Relaxed crystal structures

CuTiTeO5 (Pmma), relaxed in r2SCAN+rVV10:
{"group": "Pmma", "cell": {"a": 5.771, "b": 3.466, "c": 9.346}, "sites": [["Cu", "2a", 0, 0, 0], ["Ti", "2e", 0.25, 0, 0.3766], ["Te", "2f", 0.25, 0.5, 0.7605], ["O", "2c", 0, 0, 0.5], ["O", "2f", 0.25, 0.5, 0.3133], ["O", "2f", 0.25, 0.5, 0.9663], ["O", "4i", 0.0276, 0, 0.799]]}

CuTiTeO5 (P-1), relaxed in r2SCAN+rVV10:
{"group": "P-1", "cell": {"a": 4.881, "b": 5.333, "c": 7.77, "alpha": 99.18, "beta": 95.6, "gamma": 92.18}, "sites": [["Ti", "2i", 0.7541, -0.0058, 0.1024], ["Cu", "2i", 0.2551, 0.4955, 0.1179], ["Te", "2i", 0.7958, 0.7338, 0.441], ["O", "2i", 0.4425, 0.1715, 0.1216], ["O", "2i", 0.6009, 0.6872, 0.195], ["O", "2i", 0.0476, 0.7559, -0.0029], ["O", "2i", 0.918, 0.0445, 0.3503], ["O", "2i", 0.0986, 0.5634, 0.3636]]}

CuTiTeO5 (P-1), relaxed in r2SCAN+rVV10:
{"group": "P-1", "cell": {"a": 5.313, "b": 7.579, "c": 6.624, "alpha": 58.9, "beta": 104.71, "gamma": 110.79}, "sites": [["Ti", "2i", 0.7965, 0.6008, -0.0096], ["Cu", "2i", 0.4071, 0.7962, 0.0109], ["Te", "2i", 0.095, 0.8353, 0.3785], ["O", "2i", 0.3799, 0.9186, 0.1953], ["O", "2i", 0.8146, 0.7007, 0.2247], ["O", "2i", 1.0135, 0.1017, 0.2292], ["O", "2i", 0.1422, 0.5226, 0.1714], ["O", "2i", 0.5465, 0.3295, 0.1645]]}

CuTiTeO5 (P21/c), relaxed in r2SCAN+rVV10:
{"group": "P2_1/c", "cell": {"a": 7.52, "b": 5.073, "c": 10.562, "beta": 99.76}, "sites": [["Ti", "4e", 0.9784, 0.5986, 0.1305], ["Cu", "4e", 0.1935, 0.0831, 0.0944], ["Te", "4e", 0.3577, 0.5953, 0.3391], ["O", "4e", 0.9623, 0.2737, 0.0333], ["O", "4e", 0.7464, 0.7971, 0.074], ["O", "4e", 0.0833, 0.9132, 0.2275], ["O", "4e", 0.2359, 0.4711, 0.182], ["O", "4e", 0.4243, 0.9205, 0.1682]]}

CuTiTeO5 (P21/c), relaxed in r2SCAN+rVV10:
{"group": "P2_1/c", "cell": {"a": 7.718, "b": 4.94, "c": 10.706, "beta": 102.62}, "sites": [["Cu", "4e", 0.9636, 0.5663, 0.1286], ["Ti", "4e", 0.1792, 0.0381, 0.0986], ["Te", "4e", 0.3689, 0.556, 0.3366], ["O", "4e", 0.9567, 0.2447, 0.0138], ["O", "4e", 0.7249, 0.821, 0.0554], ["O", "4e", 0.0946, 0.8759, 0.2302], ["O", "4e", 0.2616, 0.3643, 0.1887], ["O", "4e", 0.4114, 0.8623, 0.1485]]}

CuTiTeO5 (P-1), relaxed in r2SCAN+rVV10:
{"group": "P-1", "cell": {"a": 5.073, "b": 5.803, "c": 8.627, "alpha": 60.03, "beta": 78.32, "gamma": 71.6}, "sites": [["Cu", "2i", 0.4836, 0.275, -0.0225], ["Ti", "2i", -0.0313, 1.02, 0.175], ["Te", "2i", 0.0211, 0.3523, 0.3648], ["O", "2i", 0.2332, 0.0792, 0.9545], ["O", "2i", 0.7716, 0.3861, 0.7325], ["O", "2i", 0.7367, 0.3574, 0.0876], ["O", "2i", 0.2224, 0.1277, 0.2579], ["O", "2i", 0.7985, 0.8688, 0.4161]]}

CuTiO2(SeO3) (P-1), relaxed in r2SCAN+rVV10:
{"group": "P-1", "cell": {"a": 5.102, "b": 5.633, "c": 8.414, "alpha": 60.65, "beta": 79.57, "gamma": 73.31}, "sites": [["Cu", "2i", 0.4878, 0.2785, -0.0312], ["Ti", "2i", -0.0402, 1.0214, 0.1791], ["Se", "2i", 0.0561, 0.3366, 0.3743], ["O", "2i", 0.2312, 0.0768, 0.9622], ["O", "2i", 0.7797, 0.398, 0.725], ["O", "2i", 0.734, 0.3574, 0.0909], ["O", "2i", 0.2152, 0.1332, 0.269], ["O", "2i", 0.785, 0.8634, 0.4213]]}

CuTiO2(SeO3) (P21/c), relaxed in r2SCAN+rVV10:
{"group": "P2_1/c", "cell": {"a": 7.556, "b": 5.014, "c": 10.602, "beta": 102.7}, "sites": [["Cu", "4e", 0.9668, 0.5615, 0.1297], ["Ti", "4e", 0.1816, 0.0201, 0.0999], ["Se", "4e", 0.3733, 0.4898, 0.3386], ["O", "4e", 0.9613, 0.2444, 0.0162], ["O", "4e", 0.7198, 0.8066, 0.0579], ["O", "4e", 0.0889, 0.8764, 0.2277], ["O", "4e", 0.2752, 0.3419, 0.1955], ["O", "4e", 0.4152, 0.8422, 0.1378]]}

CuTiTeO5 (P-1), relaxed in r2SCAN+rVV10:
{"group": "P-1", "cell": {"a": 4.624, "b": 5.594, "c": 7.339, "alpha": 86.29, "beta": 88.95, "gamma": 90.26}, "sites": [["Cu", "1a", 0, 0, 0], ["Cu", "1e", 0.5, 0.5, 0], ["Te", "2i", 0.0124, 0.6561, 0.3069], ["Ti", "2i", 0.4897, 0.1499, 0.3195], ["O", "2i", 0.2918, 0.2026, 0.1027], ["O", "2i", 0.8016, 0.9588, 0.2309], ["O", "2i", 0.3092, 0.8703, 0.4321], ["O", "2i", 0.6709, 0.4592, 0.2343], ["O", "2i", 0.8178, 0.6485, 0.5435]]}

CuTiTeO5 (C2/m), relaxed in r2SCAN+rVV10:
{"group": "C2/m", "cell": {"a": 8.579, "b": 6.494, "c": 7.316, "beta": 111.97}, "sites": [["Cu", "2a", 0, 0, 0], ["Cu", "2c", 0, 0, 0.5], ["Ti", "4i", 0.3322, 0, 0.8531], ["Te", "4i", 0.3105, 0, 0.3436], ["O", "4g", 0, 0.3018, 0], ["O", "4i", 0.2327, 0, 0.0434], ["O", "4i", 0.4585, 0, 0.6451], ["O", "8j", 0.1698, 0.188, 0.6669]]}

CuTiTeO5 (P-1), relaxed in r2SCAN+rVV10:
{"group": "P-1", "cell": {"a": 4.603, "b": 5.649, "c": 37.009, "alpha": 94.85, "beta": 89.61, "gamma": 90.08}, "sites": [["Cu", "1a", 0, 0, 0], ["Cu", "1e", 0.5, 0.5, 0], ["Te", "2i", 0.0375, 0.7165, 0.0637], ["Te", "2i", 0.5377, 0.2333, 0.0695], ["Cu", "2i", -0.0017, 0.4538, 0.1334], ["Cu", "2i", 0.4923, 0.9506, 0.1333], ["Te", "2i", -0.0414, 0.1834, 0.2028], ["Te", "2i", 0.4577, 0.6651, 0.1974], ["Cu", "2i", -0.0278, 0.9078, 0.2665], ["Cu", "2i", 0.4864, 0.4054, 0.268], ["Te", "2i", 0.01, 0.6227, 0.3294], ["Ti", "2i", 0.4826, 0.1255, 0.3293], ["Ti", "2i", 0.0163, 0.3701, 0.4014], ["Ti", "2i", 0.5227, 0.8978, 0.3992], ["Ti", "2i", 0.0144, 0.142, 0.469], ["Ti", "2i", 0.504, 0.6303, 0.4646], ["O", "2i", 0.3137, 0.2237, 0.0248], ["O", "2i", 0.2901, 0.9727, 0.0897], ["O", "2i", 0.7227, 0.4901, 0.0413], ["O", "2i", 0.2187, 0.4588, 0.0916], ["O", "2i", 0.7907, -0.024, 0.0434], ["O", "2i", 0.1782, 0.1725, 0.1574], ["O", "2i", 0.8104, 0.7268, 0.1086], ["O", "2i", 0.2932, 0.395, 0.2241], ["O", "2i", 0.6903, 0.9373, 0.1774], ["O", "2i", 0.1783, 0.9062, 0.2218], ["O", "2i", 0.7911, 0.4543, 0.1763], ["O", "2i", 0.2774, 0.1234, 0.2873], ["O", "2i", 0.6681, 0.684, 0.2435], ["O", "2i", 0.3029, 0.8691, 0.3544], ["O", "2i", 0.6823, 0.401, 0.3126], ["O", "2i", 0.201, 0.3474, 0.3556], ["O", "2i", 0.7824, 0.8979, 0.3123], ["O", "2i", 0.3046, 0.6068, 0.4204], ["O", "2i", 0.704, 0.1468, 0.3802], ["O", "2i", 0.2049, 0.1126, 0.4207], ["O", "2i", 0.8144, 0.6484, 0.3762], ["O", "2i", 0.2994, 0.3586, 0.4872], ["O", "2i", 0.7043, 0.8876, 0.4456], ["O", "2i", 0.2022, 0.8609, 0.487], ["O", "2i", 0.8016, 0.3919, 0.4469]]}

CuTiTeO5 (Pna21), relaxed in r2SCAN+rVV10:
{"group": "Pna2_1", "cell": {"a": 7.051, "b": 4.932, "c": 10.767}, "sites": [["Ti", "4a", 0.1152, 0.2748, 0.072], ["Cu", "4a", 0.0741, 0.2596, 0.4635], ["Te", "4a", 0.8331, 0.782, 0.2629], ["O", "4a", 0.85, 0.4159, 0.0595], ["O", "4a", 0.8201, 0.4269, 0.4784], ["O", "4a", 1.0058, 0.9449, 0.1544], ["O", "4a", 0.9583, 0.9216, 0.4061], ["O", "4a", 0.1516, 0.432, 0.2415]]}

CuTiTeO5 (P212121), relaxed in r2SCAN+rVV10:
{"group": "P2_12_12_1", "cell": {"a": 6.994, "b": 10.868, "c": 4.948}, "sites": [["Ti", "4a", 0.0794, 0.057, 0.5506], ["Cu", "4a", 0.0891, 0.45, 0.4846], ["Te", "4a", 0.8324, 0.2549, 0.0242], ["O", "4a", 0.8354, 0.0447, 0.6953], ["O", "4a", 0.832, 0.463, 0.6549], ["O", "4a", 0.9769, 0.1423, 0.2251], ["O", "4a", 0.9839, 0.3904, 0.1414], ["O", "4a", 0.1406, 0.2198, 0.7027]]}

CuTiTeO5 (P21/c), relaxed in r2SCAN+rVV10:
{"group": "P2_1/a", "cell": {"a": 7.388, "b": 8.596, "c": 6.656, "beta": 108.02}, "sites": [["Cu", "4e", 0.1811, 0.4842, 0.1763], ["Ti", "4e", 0.5661, 0.2743, 0.7901], ["Te", "4e", 0.7759, 0.383, 0.3336], ["O", "4e", 0.8229, 0.2916, 0.7849], ["O", "4e", 0.9916, 0.2607, 0.4784], ["O", "4e", 0.1735, 0.2641, 0.1153], ["O", "4e", 0.5535, 0.4771, 0.8056], ["O", "4e", 0.5875, 0.004, 0.8123]]}

CuTiTeO5 (P21/c), relaxed in r2SCAN+rVV10:
{"group": "P2_1/n", "cell": {"a": 4.854, "b": 6.997, "c": 11.114, "beta": 93.03}, "sites": [["Ti", "4e", 0.2698, 0.1105, 0.056], ["Cu", "4e", 0.2539, 0.0911, 0.4498], ["Te", "4e", 0.7722, 0.8416, 0.2485], ["O", "4e", 0.4282, 0.8379, 0.0327], ["O", "4e", 0.4234, 0.8381, 0.4486], ["O", "4e", 0.947, 0.9502, 0.113], ["O", "4e", 0.922, 0.018, 0.3596], ["O", "4e", 0.4491, 0.148, 0.214]]}

CuTiTeO5 (P21/c), relaxed in r2SCAN+rVV10:
{"group": "P2_1/a", "cell": {"a": 7.103, "b": 4.842, "c": 10.739, "beta": 86.19}, "sites": [["Ti", "4e", 0.091, 0.2401, 0.0591], ["Cu", "4e", 0.099, 0.2485, 0.4431], ["Te", "4e", 0.8755, 0.6645, 0.2683], ["O", "4e", 0.8319, 0.4243, 0.0436], ["O", "4e", 0.8495, 0.4356, 0.4359], ["O", "4e", 0.967, 0.915, 0.1097], ["O", "4e", 0.0002, 0.9115, 0.3669], ["O", "4e", 0.0879, 0.4261, 0.2191]]}

CuTiTeO5 (P212121), relaxed in r2SCAN+rVV10:
{"group": "P2_12_12_1", "cell": {"a": 4.928, "b": 7.056, "c": 11.009}, "sites": [["Cu", "4a", 0.0085, 0.1509, 0.2527], ["Ti", "4a", 0.0222, 0.1291, 0.5771], ["Te", "4a", 0.0485, 0.1596, 0.8781], ["O", "4a", 0.1424, 0.7606, 0.8], ["O", "4a", 0.1678, 0.9012, 0.2561], ["O", "4a", 0.1812, 0.6997, 0.0487], ["O", "4a", 0.2035, 0.8935, 0.5143], ["O", "4a", 0.2109, 0.4053, 0.8602]]}
